Relaxed structures from a DFT study of Cu substituting for Al at the metastable form of the coincidence interface of RuAl(110) with O-terminated α-quartz SiO2(0001)

They can include metastable forms and reference structures, such as a clean host or a free molecule. Learned potentials proposed many of the starting structures, and made any amorphous part.

A periodic cell (Al65CuO72Ru66Si30), relaxed in r2SCAN with the first 38 atoms held:
234
Lattice="0 8.4365 0 -14.9137 0 0 -0.3775 -0.368 24.6038" pbc="T T T"
Si -12.149 1.539 21.187
Si -7.109 1.477 21.15
Si -4.589 5.694 21.161
Si -9.642 5.775 21.164
Si -2.191 1.655 21.312
Si -14.53 5.957 21.252
O -5.841 2.028 22.003
O -3.254 6.054 22.018
O -13.243 0.809 22.143
O -10.845 1.827 22.109
O -10.687 4.999 22.146
O -5.65 5.104 22.238
O -13.221 6.101 22.187
O -8.434 6.204 22.179
O -8.008 0.705 22.294
O -0.905 1.721 22.322
O -3.345 1.263 22.426
O -0.666 5.483 22.448
Al -5.066 1.272 23.49
Al -14.29 1.354 23.508
Al -2.251 5.518 23.451
Ru -9.938 3.483 23.61
Ru -6.444 3.463 23.625
Al -11.145 5.762 23.739
Ru -9.379 7.643 23.668
Ru -12.75 7.711 23.694
Ru -3.587 7.673 23.72
Al -10.987 1.09 23.755
Al -8.199 1.656 23.828
Ru -0.695 3.489 23.822
Al -8.128 5.328 23.751
Al -14.022 5.457 23.793
Ru -6.732 7.784 23.785
Al -2.129 1.328 23.922
Ru -3.637 3.45 23.909
Al -5.231 5.747 23.873
Ru -0.716 7.587 23.914
Ru -12.616 3.34 23.998
Ru -6.239 1.717 1.111
Ru -12.247 1.819 1.06
Ru -3.238 5.911 1.117
Ru -9.243 5.961 1.142
Ru -9.26 1.73 1.189
Ru -0.243 1.704 1.208
Ru -3.334 1.761 1.194
Al -7.762 3.845 1.172
Ru -12.217 5.93 1.184
Ru -6.297 5.968 1.185
Ru -0.34 6.01 1.151
Al -10.739 8.054 1.163
Al -4.75 8.057 1.209
Al -1.74 3.82 1.302
Al -13.815 3.896 1.334
Al -10.635 3.877 1.319
Al -4.842 3.867 1.26
Al -13.654 8.064 1.268
Al -7.78 8.07 1.266
Al -1.854 8.107 1.286
Al -13.686 1.734 3.328
Al -10.765 1.746 3.307
Al -7.731 1.718 3.296
Al -4.806 1.746 3.316
Al -1.793 1.73 3.309
Ru -3.283 3.837 3.329
Ru -6.294 3.857 3.313
Al -10.718 5.946 3.302
Al -4.743 5.948 3.268
Al -13.734 5.959 3.311
Al -7.794 5.975 3.298
Al -1.795 5.958 3.309
Ru -12.211 8.057 3.314
Ru -9.274 8.078 3.315
Ru -6.253 8.057 3.32
Ru -3.291 8.068 3.326
Ru -0.292 8.066 3.332
Ru -9.219 3.829 3.35
Ru -0.305 3.838 3.388
Ru -12.228 3.851 3.352
Ru -6.257 1.748 5.449
Ru -3.29 1.736 5.424
Ru -0.29 1.732 5.429
Ru -9.255 1.75 5.436
Al -4.765 3.85 5.405
Ru -9.256 5.936 5.437
Ru -0.317 5.949 5.426
Ru -12.226 5.955 5.421
Ru -6.257 5.956 5.373
Ru -3.263 5.958 5.413
Al -13.728 8.053 5.444
Al -10.752 8.062 5.441
Al -7.776 8.068 5.409
Al -4.744 8.069 5.418
Al -1.779 8.068 5.449
Ru -12.236 1.72 5.456
Al -13.696 3.842 5.478
Al -10.772 3.837 5.453
Al -7.739 3.845 5.457
Al -1.808 3.838 5.47
Al -4.756 5.969 7.425
Al -10.771 1.731 7.546
Al -7.739 1.728 7.522
Al -1.802 1.741 7.475
Al -13.757 5.942 7.469
Al -10.752 5.948 7.524
Al -7.699 5.969 7.458
Ru -9.297 8.049 7.535
Ru -6.21 8.082 7.474
Al -13.741 1.731 7.567
Al -4.741 1.74 7.599
Ru -9.22 3.838 7.577
Ru -6.24 3.839 7.579
Ru -3.321 3.848 7.551
Ru -0.294 3.835 7.556
Al -1.788 5.958 7.588
Ru -12.277 8.043 7.584
Ru -3.247 8.068 7.555
Ru -0.287 8.057 7.594
Ru -12.221 3.852 7.651
Al -7.726 8.069 9.352
Al -1.807 3.975 9.496
Ru -7.748 3.965 9.642
Ru -6.109 6.012 9.636
Al -4.712 8.169 9.605
Ru -9.279 1.676 9.664
Ru -0.446 1.705 9.748
Al -13.832 3.752 9.707
Al -10.545 3.813 9.702
Al -4.811 3.778 9.71
Ru -12.351 5.868 9.694
Ru -9.165 5.995 9.689
Ru -3.434 5.957 9.692
Al -1.778 7.941 9.68
Al -10.941 8.051 9.696
Ru -6.29 1.717 9.785
Ru -12.27 1.771 9.796
Ru -3.129 1.767 9.797
Ru -0.186 5.936 9.803
Cu -13.711 8.077 9.751
Ru -10.744 5.878 11.497
Ru -6.841 8.21 11.549
Ru -9.158 8.034 11.553
Al -7.82 2.472 11.657
Ru -12.061 3.748 11.669
Al -1.861 5.724 11.684
Al -13.931 1.179 11.789
Al -4.65 1.634 11.793
Ru -10.747 1.767 11.777
Al -1.294 2.691 11.823
Al -6.931 5.598 11.899
Al -13.524 6.397 12.058
O -2.15 4.084 12.681
O -4.953 0.172 12.779
O -7.302 4.128 12.797
O -14.407 8.085 12.792
O -13.503 4.738 12.933
O -14.772 2.443 13.043
O -4.447 2.827 13.038
O -10.288 0.283 13.087
O -8.959 2.422 13.071
O -12.019 6.765 13.054
O -1.762 6.75 13.077
O -6.619 6.715 13.262
Si -3.368 3.71 13.783
Si -0.769 7.738 13.822
Si -13.967 3.576 13.964
Si -8.329 3.602 13.969
Si -11.212 7.77 14.021
Si -5.789 7.916 13.984
O -1.605 0.581 14.379
O -4.076 5.004 14.421
O -9.407 4.674 14.5
O -6.821 0.539 14.648
O -12.255 0.274 14.816
O -12.784 2.836 14.814
O -2.619 2.915 14.973
O -14.902 4.363 15.021
O -14.98 7.034 15.1
O -10.224 7.058 15.089
O -7.462 3.062 15.214
O -4.853 7.362 15.172
Si -2.025 1.565 15.603
Si -12.221 1.604 15.726
Si -9.572 5.731 15.726
Si -4.396 5.915 15.716
Si -7.017 1.628 15.818
Si -14.583 5.697 15.889
O -10.714 1.861 16.266
O -13.019 5.79 16.278
O -0.701 1.927 16.444
O -8.115 5.978 16.373
O -3.114 0.953 16.631
O -5.623 1.837 16.595
O -3.032 6.109 16.551
O -5.567 5.292 16.657
O -8.193 1.126 16.797
O -10.561 5.174 16.883
O -13.156 1.323 17.013
O -0.52 5.574 17.244
Si -9.65 1.42 17.423
Si -6.982 5.496 17.432
Si -4.442 1.238 17.51
Si -12.018 5.485 17.513
Si -14.633 1.479 17.634
Si -2.048 5.649 17.732
O -10.078 0.041 18.149
O -4.888 -0.155 18.179
O -7.411 4.117 18.173
O -2.467 4.187 18.247
O -15.165 0.093 18.27
O -12.543 4.19 18.322
O -9.557 2.623 18.497
O -11.984 6.741 18.531
O -6.866 6.643 18.566
O -4.177 2.292 18.711
O -14.596 2.599 18.798
O -2.092 6.722 18.939
Si -8.492 3.571 19.261
Si -5.918 7.721 19.293
Si -11.038 7.827 19.273
Si -3.414 3.538 19.369
Si -13.555 3.646 19.456
Si -1.117 7.888 19.471
O -6.788 0.483 19.92
O -11.915 0.58 19.909
O -4.426 4.646 19.937
O -9.242 4.829 19.923
O -14.417 4.849 20.1
O -2.061 0.555 20.162
O -7.817 2.75 20.465
O -10.226 7.12 20.473
O -5.103 7.071 20.508
O -12.728 2.945 20.64
O -2.502 3.067 20.626
O -15.021 7.334 20.598

A periodic cell (Al65CuO72Ru66Si30), relaxed in r2SCAN with the first 38 atoms held:
234
Lattice="0 8.4365 0 -14.9137 0 0 -0.3775 -0.368 24.6038" pbc="T T T"
Si -12.149 1.539 21.187
Si -7.109 1.477 21.15
Si -4.589 5.694 21.161
Si -9.642 5.775 21.164
Si -2.191 1.655 21.312
Si -14.53 5.957 21.252
O -5.841 2.028 22.003
O -3.254 6.054 22.018
O -13.243 0.809 22.143
O -10.845 1.827 22.109
O -10.687 4.999 22.146
O -5.65 5.104 22.238
O -13.221 6.101 22.187
O -8.434 6.204 22.179
O -8.008 0.705 22.294
O -0.905 1.721 22.322
O -3.345 1.263 22.426
O -0.666 5.483 22.448
Al -5.066 1.272 23.49
Al -14.29 1.354 23.508
Al -2.251 5.518 23.451
Ru -9.938 3.483 23.61
Ru -6.444 3.463 23.625
Al -11.145 5.762 23.739
Ru -9.379 7.643 23.668
Ru -12.75 7.711 23.694
Ru -3.587 7.673 23.72
Al -10.987 1.09 23.755
Al -8.199 1.656 23.828
Ru -0.695 3.489 23.822
Al -8.128 5.328 23.751
Al -14.022 5.457 23.793
Ru -6.732 7.784 23.785
Al -2.129 1.328 23.922
Ru -3.637 3.45 23.909
Al -5.231 5.747 23.873
Ru -0.716 7.587 23.914
Ru -12.616 3.34 23.998
Ru -6.24 1.718 1.114
Ru -12.247 1.818 1.06
Ru -3.24 5.912 1.119
Ru -9.244 5.96 1.141
Ru -0.341 6.009 1.15
Ru -9.261 1.73 1.189
Ru -0.245 1.705 1.208
Ru -3.335 1.761 1.194
Al -7.762 3.844 1.172
Ru -12.217 5.929 1.183
Ru -6.297 5.967 1.185
Al -10.741 8.054 1.164
Al -4.753 8.057 1.206
Al -1.742 3.82 1.302
Al -13.816 3.896 1.332
Al -10.636 3.877 1.319
Al -4.843 3.867 1.261
Al -13.656 8.064 1.268
Al -7.779 8.07 1.263
Al -1.854 8.107 1.287
Al -13.69 1.734 3.328
Al -10.766 1.746 3.305
Al -7.733 1.718 3.299
Al -4.808 1.747 3.318
Al -1.794 1.729 3.311
Ru -9.22 3.829 3.349
Ru -3.284 3.836 3.333
Ru -12.23 3.852 3.347
Ru -6.296 3.856 3.317
Al -10.72 5.948 3.303
Al -4.745 5.945 3.268
Al -13.735 5.961 3.309
Al -7.796 5.973 3.296
Al -1.795 5.959 3.308
Ru -12.214 8.059 3.312
Ru -9.27 8.078 3.313
Ru -6.254 8.055 3.319
Ru -3.298 8.068 3.323
Ru -0.295 8.067 3.336
Ru -0.307 3.84 3.384
Ru -9.256 1.75 5.437
Ru -3.297 1.733 5.43
Ru -0.295 1.736 5.428
Al -4.766 3.849 5.405
Ru -9.256 5.936 5.437
Ru -0.316 5.949 5.428
Ru -12.23 5.953 5.42
Ru -6.265 5.955 5.371
Ru -3.264 5.959 5.409
Al -13.729 8.056 5.447
Al -10.749 8.061 5.426
Al -7.77 8.07 5.414
Al -4.751 8.065 5.416
Al -1.801 8.069 5.441
Ru -12.237 1.727 5.451
Ru -6.257 1.744 5.454
Al -13.699 3.844 5.476
Al -10.77 3.84 5.452
Al -7.744 3.841 5.458
Al -1.809 3.838 5.473
Al -4.76 5.952 7.407
Al -10.771 1.736 7.549
Al -7.739 1.721 7.523
Al -1.808 1.744 7.478
Al -10.753 5.94 7.527
Al -13.754 5.954 7.485
Al -7.708 5.965 7.461
Ru -9.293 8.048 7.526
Ru -6.199 8.064 7.489
Al -13.745 1.728 7.564
Al -4.75 1.733 7.619
Ru -12.228 3.848 7.637
Ru -9.221 3.835 7.587
Ru -6.243 3.836 7.577
Ru -3.323 3.846 7.555
Ru -0.289 3.839 7.559
Al -1.8 5.952 7.582
Ru -12.248 8.047 7.562
Ru -3.294 8.061 7.582
Ru -0.345 8.058 7.558
Al -7.732 8.074 9.35
Al -1.805 3.991 9.499
Al -13.76 8.087 9.541
Ru -7.737 3.984 9.642
Ru -6.079 6.025 9.611
Ru -9.284 1.691 9.671
Al -13.798 3.764 9.708
Al -10.585 3.813 9.697
Al -4.812 3.786 9.721
Ru -12.318 5.902 9.725
Ru -9.185 5.994 9.709
Ru -3.455 5.958 9.675
Al -10.875 8.05 9.668
Al -1.841 7.96 9.678
Cu -4.712 8.195 9.729
Ru -12.273 1.726 9.805
Ru -6.302 1.735 9.779
Ru -0.445 1.726 9.784
Ru -3.117 1.798 9.765
Ru -0.201 5.95 9.816
Ru -6.831 8.238 11.527
Ru -10.71 5.853 11.561
Ru -9.143 8.039 11.566
Al -7.81 2.481 11.656
Ru -12.043 3.745 11.697
Al -1.906 5.738 11.684
Al -13.879 1.271 11.84
Al -4.635 1.584 11.763
Ru -10.746 1.763 11.799
Al -1.272 2.732 11.844
Al -6.999 5.622 11.868
Al -13.484 6.382 12.092
O -2.158 4.102 12.692
O -4.945 0.141 12.774
O -7.297 4.134 12.784
O -14.371 8.115 12.769
O -4.419 2.782 13.011
O -13.498 4.75 12.962
O -10.264 0.282 13.106
O -8.96 2.436 13.064
O -14.767 2.47 13.08
O -11.995 6.764 13.09
O -1.738 6.777 13.06
O -6.654 6.719 13.246
Si -3.379 3.693 13.777
Si -0.738 7.762 13.797
Si -13.96 3.598 14.001
Si -8.324 3.614 13.96
Si -11.194 7.782 14.045
Si -5.804 7.903 13.971
O -1.579 0.597 14.368
O -4.109 4.978 14.411
O -9.397 4.692 14.493
O -6.82 0.544 14.636
O -12.246 0.293 14.82
O -12.779 2.857 14.849
O -2.62 2.916 14.974
O -14.902 4.38 15.049
O -14.947 7.052 15.072
O -10.214 7.073 15.121
O -7.46 3.065 15.206
O -4.878 7.339 15.164
Si -2.018 1.566 15.597
Si -12.216 1.613 15.744
Si -9.565 5.734 15.734
Si -4.408 5.897 15.706
Si -7.013 1.63 15.808
Si -14.576 5.727 15.894
O -10.708 1.865 16.279
O -13.012 5.81 16.286
O -0.702 1.934 16.449
O -8.108 5.973 16.383
O -3.036 6.093 16.529
O -3.112 0.941 16.614
O -5.618 1.838 16.584
O -5.564 5.275 16.666
O -8.187 1.13 16.792
O -10.558 5.163 16.882
O -13.156 1.319 17.023
O -0.521 5.626 17.244
Si -9.64 1.418 17.428
Si -6.975 5.491 17.441
Si -4.435 1.24 17.499
Si -12.012 5.484 17.516
Si -14.635 1.481 17.638
Si -2.053 5.664 17.723
O -4.885 -0.147 18.18
O -10.068 0.039 18.153
O -7.407 4.114 18.182
O -15.17 0.095 18.271
O -12.547 4.188 18.316
O -2.449 4.2 18.25
O -9.55 2.618 18.506
O -11.971 6.736 18.539
O -6.857 6.643 18.568
O -4.161 2.302 18.69
O -14.598 2.6 18.802
O -2.115 6.739 18.927
Si -8.491 3.571 19.268
Si -5.913 7.726 19.293
Si -11.031 7.828 19.277
Si -3.404 3.544 19.363
Si -13.554 3.646 19.456
Si -1.125 7.888 19.468
O -6.788 0.485 19.918
O -11.912 0.58 19.909
O -4.422 4.647 19.936
O -9.244 4.83 19.921
O -14.414 4.849 20.099
O -2.065 0.555 20.163
O -7.817 2.755 20.474
O -10.221 7.124 20.479
O -5.1 7.073 20.509
O -12.724 2.945 20.638
O -2.5 3.066 20.624
O -15.03 7.328 20.592

A periodic cell (Al65CuO72Ru66Si30), relaxed in r2SCAN with the first 38 atoms held:
234
Lattice="0 8.4365 0 -14.9137 0 0 -0.3775 -0.368 24.6038" pbc="T T T"
Si -12.149 1.539 21.187
Si -7.109 1.477 21.15
Si -4.589 5.694 21.161
Si -9.642 5.775 21.164
Si -2.191 1.655 21.312
Si -14.53 5.957 21.252
O -5.841 2.028 22.003
O -3.254 6.054 22.018
O -13.243 0.809 22.143
O -10.845 1.827 22.109
O -10.687 4.999 22.146
O -5.65 5.104 22.238
O -13.221 6.101 22.187
O -8.434 6.204 22.179
O -8.008 0.705 22.294
O -0.905 1.721 22.322
O -3.345 1.263 22.426
O -0.666 5.483 22.448
Al -5.066 1.272 23.49
Al -14.29 1.354 23.508
Al -2.251 5.518 23.451
Ru -9.938 3.483 23.61
Ru -6.444 3.463 23.625
Al -11.145 5.762 23.739
Ru -9.379 7.643 23.668
Ru -12.75 7.711 23.694
Ru -3.587 7.673 23.72
Al -10.987 1.09 23.755
Al -8.199 1.656 23.828
Ru -0.695 3.489 23.822
Al -8.128 5.328 23.751
Al -14.022 5.457 23.793
Ru -6.732 7.784 23.785
Al -2.129 1.328 23.922
Ru -3.637 3.45 23.909
Al -5.231 5.747 23.873
Ru -0.716 7.587 23.914
Ru -12.616 3.34 23.998
Ru -6.24 1.719 1.114
Ru -12.246 1.819 1.06
Ru -3.239 5.911 1.118
Ru -9.242 5.96 1.143
Ru -9.258 1.731 1.191
Ru -0.244 1.706 1.208
Ru -3.335 1.762 1.194
Al -7.76 3.845 1.176
Ru -12.216 5.929 1.183
Ru -6.297 5.967 1.186
Ru -0.341 6.01 1.15
Al -10.739 8.054 1.161
Al -4.753 8.058 1.206
Al -1.74 3.82 1.301
Al -13.816 3.896 1.331
Al -10.634 3.877 1.319
Al -4.843 3.868 1.26
Al -13.655 8.065 1.264
Al -7.778 8.07 1.261
Al -1.855 8.107 1.286
Al -13.687 1.734 3.327
Al -10.761 1.746 3.308
Al -7.731 1.723 3.303
Al -4.808 1.745 3.322
Al -1.792 1.729 3.309
Ru -3.283 3.837 3.329
Ru -12.229 3.852 3.345
Ru -6.29 3.857 3.32
Al -10.715 5.948 3.304
Al -4.745 5.948 3.271
Al -13.734 5.961 3.308
Al -7.792 5.971 3.301
Al -1.795 5.96 3.309
Ru -12.212 8.059 3.306
Ru -9.266 8.077 3.309
Ru -6.255 8.057 3.318
Ru -3.299 8.068 3.322
Ru -0.29 8.067 3.328
Ru -9.221 3.829 3.353
Ru -0.306 3.84 3.382
Ru -12.234 1.727 5.448
Ru -9.252 1.743 5.445
Ru -3.289 1.738 5.427
Ru -0.291 1.734 5.428
Al -10.764 3.838 5.448
Al -4.763 3.846 5.406
Ru -12.228 5.948 5.416
Ru -9.252 5.94 5.444
Ru -0.314 5.947 5.425
Ru -6.26 5.953 5.381
Ru -3.263 5.954 5.412
Al -13.721 8.054 5.439
Al -10.755 8.06 5.41
Al -7.766 8.067 5.409
Al -4.753 8.067 5.418
Al -1.79 8.068 5.423
Ru -6.258 1.746 5.46
Al -13.698 3.842 5.474
Al -7.744 3.843 5.457
Al -1.805 3.838 5.473
Al -4.759 5.967 7.42
Al -10.771 1.741 7.544
Al -7.732 1.712 7.544
Al -1.801 1.749 7.486
Al -10.751 5.937 7.525
Al -13.75 5.953 7.477
Al -7.696 5.982 7.483
Ru -9.31 8.052 7.516
Ru -6.208 8.076 7.501
Ru -3.253 8.065 7.541
Ru -0.33 8.054 7.546
Al -13.737 1.723 7.562
Al -4.74 1.74 7.599
Ru -12.224 3.849 7.634
Ru -9.217 3.843 7.584
Ru -6.246 3.843 7.579
Ru -3.322 3.848 7.556
Ru -0.282 3.836 7.558
Al -1.792 5.947 7.59
Ru -12.233 8.041 7.559
Cu -7.78 8.053 9.366
Al -1.796 3.973 9.498
Al -13.756 8.085 9.538
Ru -7.737 3.959 9.646
Al -4.671 8.189 9.611
Ru -9.282 1.7 9.653
Al -13.789 3.752 9.709
Al -10.583 3.81 9.705
Al -4.824 3.772 9.716
Ru -12.33 5.894 9.717
Ru -3.447 5.948 9.69
Ru -9.169 5.98 9.716
Ru -6.069 6.045 9.653
Al -10.879 8.045 9.697
Al -1.802 7.953 9.667
Ru -12.26 1.72 9.801
Ru -6.272 1.71 9.794
Ru -0.429 1.722 9.777
Ru -3.125 1.778 9.81
Ru -0.194 5.94 9.818
Ru -10.709 5.845 11.534
Ru -9.106 8.018 11.528
Ru -6.74 8.207 11.46
Al -7.839 2.444 11.663
Ru -12.049 3.705 11.691
Al -1.896 5.733 11.69
Al -13.88 1.281 11.843
Al -4.631 1.635 11.808
Ru -10.719 1.724 11.79
Al -1.314 2.7 11.841
Al -7.145 5.662 11.877
Al -13.478 6.372 12.092
O -2.17 4.098 12.691
O -5.01 0.169 12.783
O -7.342 4.15 12.779
O -14.368 8.121 12.769
O -13.495 4.743 12.955
O -10.216 0.239 13.094
O -8.959 2.409 13.092
O -14.791 2.469 13.076
O -4.45 2.81 13.07
O -11.985 6.756 13.077
O -1.726 6.772 13.065
O -6.71 6.734 13.264
Si -3.378 3.714 13.799
Si -0.733 7.768 13.799
Si -13.973 3.596 13.991
Si -8.338 3.611 13.968
Si -11.177 7.772 14.031
Si -5.858 7.909 13.988
O -1.59 0.597 14.364
O -4.086 5.01 14.429
O -9.422 4.678 14.504
O -6.856 0.56 14.65
O -12.224 0.306 14.786
O -12.797 2.854 14.847
O -2.611 2.927 14.984
O -14.911 4.392 15.036
O -14.941 7.065 15.078
O -10.225 7.063 15.131
O -7.46 3.086 15.215
O -4.909 7.354 15.167
Si -2.019 1.568 15.598
Si -12.218 1.61 15.731
Si -9.575 5.725 15.741
Si -4.418 5.922 15.719
Si -7.023 1.651 15.821
Si -14.581 5.731 15.891
O -10.715 1.873 16.279
O -13.019 5.804 16.291
O -0.698 1.924 16.445
O -8.116 5.968 16.383
O -3.116 0.946 16.613
O -5.62 1.845 16.585
O -3.054 6.134 16.552
O -5.569 5.28 16.67
O -8.191 1.155 16.814
O -10.563 5.16 16.895
O -13.156 1.296 17.009
O -0.535 5.626 17.235
Si -9.653 1.427 17.435
Si -6.983 5.489 17.443
Si -4.44 1.24 17.499
Si -12.018 5.483 17.522
Si -14.631 1.47 17.633
Si -2.063 5.671 17.726
O -4.894 -0.149 18.173
O -10.077 0.041 18.151
O -7.415 4.109 18.18
O -2.465 4.202 18.239
O -15.17 0.088 18.271
O -12.549 4.187 18.323
O -9.57 2.622 18.518
O -11.98 6.737 18.542
O -6.865 6.639 18.572
O -4.162 2.295 18.696
O -14.592 2.592 18.795
O -2.109 6.73 18.945
Si -8.497 3.569 19.269
Si -5.917 7.723 19.291
Si -11.035 7.827 19.277
Si -3.407 3.543 19.362
Si -13.558 3.643 19.458
Si -1.122 7.887 19.473
O -6.788 0.484 19.919
O -11.914 0.582 19.909
O -4.424 4.643 19.938
O -9.244 4.832 19.922
O -14.421 4.846 20.1
O -2.063 0.555 20.164
O -7.819 2.753 20.473
O -10.222 7.124 20.478
O -5.099 7.071 20.505
O -12.73 2.945 20.643
O -2.497 3.066 20.619
O -15.023 7.332 20.597

A periodic cell (Al65CuO72Ru66Si30), relaxed in r2SCAN with the first 38 atoms held:
234
Lattice="0 8.4365 0 -14.9137 0 0 -0.3775 -0.368 24.6038" pbc="T T T"
Si -12.149 1.539 21.187
Si -7.109 1.477 21.15
Si -4.589 5.694 21.161
Si -9.642 5.775 21.164
Si -2.191 1.655 21.312
Si -14.53 5.957 21.252
O -5.841 2.028 22.003
O -3.254 6.054 22.018
O -13.243 0.809 22.143
O -10.845 1.827 22.109
O -10.687 4.999 22.146
O -5.65 5.104 22.238
O -13.221 6.101 22.187
O -8.434 6.204 22.179
O -8.008 0.705 22.294
O -0.905 1.721 22.322
O -3.345 1.263 22.426
O -0.666 5.483 22.448
Al -5.066 1.272 23.49
Al -14.29 1.354 23.508
Al -2.251 5.518 23.451
Ru -9.938 3.483 23.61
Ru -6.444 3.463 23.625
Al -11.145 5.762 23.739
Ru -9.379 7.643 23.668
Ru -12.75 7.711 23.694
Ru -3.587 7.673 23.72
Al -10.987 1.09 23.755
Al -8.199 1.656 23.828
Ru -0.695 3.489 23.822
Al -8.128 5.328 23.751
Al -14.022 5.457 23.793
Ru -6.732 7.784 23.785
Al -2.129 1.328 23.922
Ru -3.637 3.45 23.909
Al -5.231 5.747 23.873
Ru -0.716 7.587 23.914
Ru -12.616 3.34 23.998
Ru -6.24 1.717 1.112
Ru -12.247 1.818 1.06
Ru -3.239 5.911 1.117
Ru -9.243 5.96 1.142
Ru -9.259 1.729 1.189
Ru -0.244 1.704 1.208
Ru -3.334 1.759 1.194
Al -7.762 3.844 1.172
Ru -12.216 5.927 1.183
Ru -6.297 5.966 1.185
Ru -0.34 6.009 1.151
Al -10.741 8.053 1.164
Al -4.754 8.056 1.207
Al -1.741 3.819 1.302
Al -13.815 3.895 1.332
Al -10.635 3.876 1.319
Al -4.842 3.866 1.26
Al -13.653 8.063 1.267
Al -7.777 8.069 1.265
Al -1.854 8.107 1.285
Al -13.687 1.732 3.329
Al -10.764 1.744 3.306
Al -7.731 1.716 3.298
Al -4.809 1.745 3.317
Al -1.792 1.73 3.309
Ru -12.229 3.849 3.347
Ru -9.218 3.826 3.35
Ru -3.284 3.835 3.333
Ru -6.295 3.855 3.314
Al -10.717 5.944 3.303
Al -4.745 5.946 3.268
Al -13.733 5.959 3.308
Al -7.794 5.972 3.297
Al -1.796 5.956 3.305
Ru -12.213 8.056 3.316
Ru -9.271 8.075 3.313
Ru -6.252 8.055 3.321
Ru -3.296 8.068 3.321
Ru -0.291 8.065 3.331
Ru -0.305 3.838 3.387
Ru -9.255 1.746 5.439
Ru -3.294 1.732 5.425
Ru -0.292 1.729 5.43
Al -4.766 3.847 5.404
Ru -12.227 5.949 5.418
Ru -9.253 5.931 5.439
Ru -0.316 5.948 5.423
Ru -6.261 5.951 5.372
Ru -3.262 5.957 5.409
Al -10.748 8.056 5.43
Al -7.77 8.065 5.41
Al -4.744 8.065 5.421
Al -1.791 8.067 5.429
Ru -12.234 1.72 5.454
Ru -6.257 1.745 5.454
Al -13.696 3.838 5.477
Al -10.768 3.835 5.453
Al -7.743 3.839 5.461
Al -1.806 3.834 5.471
Al -13.733 8.051 5.454
Al -4.766 5.965 7.404
Al -7.739 1.721 7.527
Al -1.809 1.756 7.48
Al -13.752 5.949 7.465
Al -10.75 5.935 7.527
Al -7.696 5.963 7.466
Ru -9.29 8.042 7.526
Ru -6.202 8.076 7.485
Al -13.745 1.717 7.559
Al -10.768 1.727 7.552
Al -4.739 1.732 7.6
Ru -12.225 3.842 7.643
Ru -9.223 3.832 7.59
Ru -6.24 3.833 7.581
Ru -3.327 3.848 7.553
Ru -0.282 3.832 7.558
Al -1.789 5.937 7.583
Ru -12.251 8.036 7.568
Ru -0.365 8.049 7.581
Ru -3.229 8.056 7.57
Al -7.739 8.053 9.35
Al -1.8 3.957 9.492
Al -13.782 8.08 9.548
Ru -7.739 3.952 9.649
Ru -3.455 5.923 9.642
Ru -6.088 6.012 9.648
Al -4.667 8.167 9.623
Ru -9.278 1.678 9.676
Al -13.801 3.726 9.716
Al -10.586 3.799 9.709
Al -4.822 3.753 9.721
Ru -12.347 5.881 9.717
Ru -9.169 5.967 9.7
Al -10.877 8.027 9.672
Ru -12.268 1.703 9.807
Ru -6.294 1.696 9.793
Ru -0.457 1.711 9.76
Ru -3.134 1.78 9.793
Ru -0.186 5.919 9.779
Cu -1.842 7.938 9.804
Ru -10.721 5.859 11.53
Ru -6.838 8.216 11.536
Al -1.901 5.759 11.648
Ru -9.15 8.009 11.571
Al -7.824 2.476 11.672
Ru -12.055 3.715 11.698
Al -13.91 1.273 11.829
Al -4.632 1.626 11.804
Ru -10.736 1.749 11.797
Al -1.339 2.684 11.831
Al -7.021 5.62 11.891
Al -13.477 6.373 12.099
O -2.177 4.104 12.664
O -4.951 0.159 12.779
O -7.323 4.135 12.8
O -14.372 8.106 12.761
O -13.519 4.739 12.949
O -4.46 2.824 13.05
O -10.269 0.266 13.104
O -8.965 2.418 13.085
O -14.804 2.46 13.068
O -11.995 6.745 13.1
O -1.725 6.758 13.051
O -6.642 6.718 13.262
Si -3.376 3.717 13.777
Si -0.738 7.753 13.792
Si -13.986 3.584 13.985
Si -8.34 3.606 13.978
Si -11.197 7.77 14.049
Si -5.803 7.913 13.98
O -1.59 0.581 14.364
O -4.08 5.008 14.426
O -9.417 4.679 14.509
O -6.825 0.55 14.638
O -12.248 0.284 14.822
O -12.802 2.841 14.831
O -2.608 2.915 14.953
O -14.912 4.376 15.043
O -14.943 7.047 15.068
O -10.215 7.069 15.128
O -7.467 3.069 15.221
O -4.876 7.358 15.176
Si -2.02 1.564 15.587
Si -12.226 1.61 15.736
Si -9.57 5.73 15.744
Si -4.403 5.917 15.72
Si -7.02 1.631 15.815
Si -14.578 5.719 15.888
O -10.718 1.872 16.273
O -13.014 5.798 16.283
O -0.702 1.924 16.438
O -8.11 5.969 16.383
O -3.117 0.953 16.608
O -5.627 1.836 16.594
O -3.038 6.12 16.552
O -5.562 5.283 16.667
O -8.197 1.126 16.793
O -10.559 5.167 16.898
O -13.159 1.319 17.021
O -0.522 5.622 17.24
Si -9.651 1.42 17.424
Si -6.975 5.491 17.442
Si -4.437 1.24 17.5
Si -12.019 5.483 17.52
Si -14.639 1.479 17.634
Si -2.05 5.665 17.731
O -10.082 0.041 18.147
O -4.88 -0.149 18.181
O -7.405 4.114 18.184
O -2.454 4.198 18.245
O -15.173 0.094 18.27
O -12.551 4.187 18.32
O -9.554 2.62 18.502
O -11.985 6.737 18.541
O -6.859 6.645 18.568
O -4.162 2.3 18.694
O -14.605 2.6 18.797
O -2.102 6.728 18.945
Si -8.493 3.569 19.266
Si -5.911 7.726 19.292
Si -11.038 7.826 19.276
Si -3.405 3.544 19.363
Si -13.561 3.643 19.456
Si -1.12 7.888 19.474
O -6.785 0.487 19.917
O -11.914 0.58 19.91
O -4.42 4.647 19.935
O -9.244 4.829 19.922
O -14.42 4.848 20.1
O -2.063 0.555 20.165
O -7.821 2.752 20.473
O -10.223 7.122 20.474
O -5.101 7.073 20.511
O -12.731 2.943 20.639
O -2.499 3.066 20.623
O -15.021 7.333 20.597
